Relaxed structures: In0.9375Al0.0625As0.3125P0.6875/ZnSe0.25Te0.75 on InAs0.5P0.5(110)

Each layer is strained to the substrate's lattice, and an alloy is one quasirandom cell.

Bulk In0.9375Al0.0625As0.3125P0.6875, strained in its (110) plane (1 Al, 5 As, 15 In and 11 P atoms), relaxed in r2SCAN+rVV10:
32
Lattice="8.4655 0 0 0 11.972 0 0 0 8.3061" pbc="T T T"
As 2.117 4.502 1.022
P 6.344 4.526 1.03
In 8.438 6.015 1.013
P 6.353 10.481 1.025
In 4.216 11.885 1.013
In 4.254 6.045 1.057
P 2.119 10.394 1.128
In 0.021 11.91 1.054
As 4.243 1.474 3.11
P 8.455 1.463 3.109
In 2.071 2.945 3.113
In 6.393 2.992 3.074
As 0.099 7.622 3.104
P 4.132 7.62 3.104
Al 2.162 9.027 3.109
In 6.307 9.022 3.115
P 2.119 10.393 5.104
As 2.118 4.498 5.209
As 6.343 4.527 5.197
In 0.013 6.055 5.216
In 4.213 6.084 5.171
P 6.353 10.48 5.205
In 0.015 11.919 5.176
In 4.221 11.894 5.219
P 0.001 1.436 7.274
P 4.232 1.439 7.275
In 2.12 2.889 7.271
In 6.344 2.936 7.307
P 4.24 7.531 7.276
P 8.459 7.534 7.278
In 2.114 8.974 7.275
In 6.354 8.983 7.268

Bulk ZnSe0.25Te0.75, strained in its (110) plane (4 Se, 12 Te and 16 Zn atoms), relaxed in r2SCAN+rVV10:
32
Lattice="8.4655 0 0 0 11.972 0 0 0 8.4476" pbc="T T T"
Zn 0.099 0.004 1.145
Se 2.102 4.465 1.081
Te 6.364 4.463 1.071
Zn 0.104 5.924 1.06
Zn 4.13 5.906 1.069
Se 2.094 10.498 1.068
Te 6.366 10.514 1.07
Zn 4.128 11.889 1.064
Zn 2.031 2.985 3.081
Te 4.182 7.512 3.149
Se 0.057 1.469 3.15
Te 4.191 1.476 3.155
Zn 6.451 2.857 3.158
Te 0.049 7.512 3.151
Zn 6.348 8.96 3.155
Zn 2.114 9.139 3.164
Zn 0.11 0.025 5.185
Te 2.101 4.462 5.266
Te 6.364 4.458 5.258
Zn 0.011 6.013 5.285
Zn 4.22 5.989 5.269
Se 2.094 10.501 5.261
Te 6.366 10.512 5.264
Zn 4.119 11.912 5.275
Te 0.051 1.467 7.403
Te 4.183 1.469 7.407
Zn 6.354 2.936 7.392
Te 0.048 7.513 7.415
Te 4.184 7.513 7.41
Zn 6.36 8.982 7.402
Zn 2.102 9.156 7.387
Zn 2.112 3.073 7.491

A superlattice of the two layers (2 Al, 10 As, 30 In, 22 P, 8 Se, 24 Te and 32 Zn atoms), relaxed in r2SCAN:
128
Lattice="8.4655 0 0 0 11.972 0 0 0 33.5075" pbc="T T T"
As 2.119 4.444 0.964
P 6.339 4.494 1.015
P 6.351 10.41 1.012
In 8.447 5.921 1.149
P 2.118 10.316 1.103
In 4.24 5.954 1.199
In 0.02 11.788 1.193
In 4.214 11.773 1.151
In 2.069 2.914 3.077
In 6.392 2.962 3.056
Al 2.163 8.991 3.109
In 6.308 8.987 3.12
As 4.242 1.449 3.16
P 8.453 1.434 3.154
As 0.099 7.594 3.161
P 4.132 7.592 3.165
P 2.118 10.357 5.112
As 2.116 4.448 5.206
As 6.343 4.483 5.2
In 4.21 6.038 5.22
P 6.353 10.442 5.22
In 0.014 11.885 5.22
In 0.015 6.01 5.26
In 4.221 11.858 5.262
P 0.003 1.401 7.314
P 4.231 1.403 7.313
In 2.121 2.855 7.285
In 6.345 2.897 7.313
P 4.238 7.492 7.314
P 8.462 7.493 7.316
In 2.114 8.937 7.286
In 6.355 8.943 7.284
P 6.345 4.485 9.343
P 6.354 10.446 9.345
As 2.116 4.452 9.361
In 4.252 5.999 9.396
In 8.439 5.973 9.359
P 2.118 10.356 9.447
In 4.216 11.85 9.357
In 0.021 11.874 9.401
In 6.396 2.958 11.386
As 0.096 7.582 11.446
P 4.138 7.584 11.434
Al 2.164 8.982 11.418
In 6.311 8.995 11.433
As 4.253 1.426 11.462
P 8.449 1.413 11.467
In 2.072 2.887 11.454
P 2.121 10.356 13.402
As 2.12 4.476 13.533
As 6.343 4.501 13.504
In 4.208 6.062 13.51
P 6.352 10.423 13.547
In 0.02 6.027 13.571
In 0.021 11.872 13.55
In 4.217 11.852 13.582
In 6.348 2.773 15.495
In 6.357 8.811 15.525
In 2.114 8.901 15.518
P 0.037 1.391 15.646
P 4.2 1.387 15.639
In 2.121 2.861 15.571
P 0.034 7.44 15.678
P 4.205 7.434 15.66
Zn 4.128 0.042 17.53
Zn 0.108 6.032 17.528
Zn 4.128 6.016 17.522
Zn 0.101 0.132 17.613
Se 2.102 4.519 17.701
Te 6.367 4.526 17.715
Se 2.098 10.569 17.69
Te 6.365 10.59 17.711
Se 0.06 1.499 19.721
Te 4.191 1.507 19.716
Zn 2.031 3.023 19.696
Te 0.055 7.548 19.708
Te 4.178 7.544 19.699
Zn 6.455 2.883 19.779
Zn 6.348 8.985 19.771
Zn 2.117 9.188 19.776
Zn 0.107 0.063 21.765
Zn 4.224 6.032 21.83
Zn 0.012 6.059 21.845
Zn 4.121 11.954 21.841
Te 2.103 4.509 21.86
Te 6.367 4.499 21.864
Se 2.095 10.548 21.862
Te 6.364 10.549 21.865
Te 0.048 1.504 23.989
Te 4.186 1.507 23.982
Zn 6.353 2.981 24.005
Te 0.047 7.555 23.987
Te 4.186 7.555 23.98
Zn 6.358 9.026 24.008
Zn 2.103 9.194 23.983
Zn 2.112 3.104 24.073
Se 2.102 4.509 26.098
Te 6.362 4.507 26.13
Zn 0.104 5.966 26.078
Zn 4.127 5.953 26.086
Se 2.096 10.535 26.115
Te 6.366 10.549 26.125
Zn 4.129 11.926 26.084
Zn 0.1 0.038 26.178
Zn 2.028 3.025 28.092
Se 0.057 1.507 28.178
Te 4.185 1.514 28.176
Zn 6.449 2.887 28.213
Te 0.054 7.549 28.175
Te 4.175 7.55 28.177
Zn 6.348 8.985 28.21
Zn 2.112 9.189 28.229
Zn 0.094 0.057 30.206
Te 2.098 4.488 30.276
Te 6.361 4.471 30.33
Zn 4.228 6.005 30.28
Zn 8.463 6.028 30.292
Se 2.09 10.543 30.339
Te 6.364 10.545 30.315
Zn 4.126 11.941 30.284
Te 4.231 1.523 32.412
Te 8.463 1.525 32.414
Te 0.006 7.604 32.377
Te 4.224 7.6 32.38
Zn 2.116 3.079 32.496
Zn 2.106 9.207 32.522
Zn 6.345 3.137 32.62
Zn 6.355 9.151 32.568
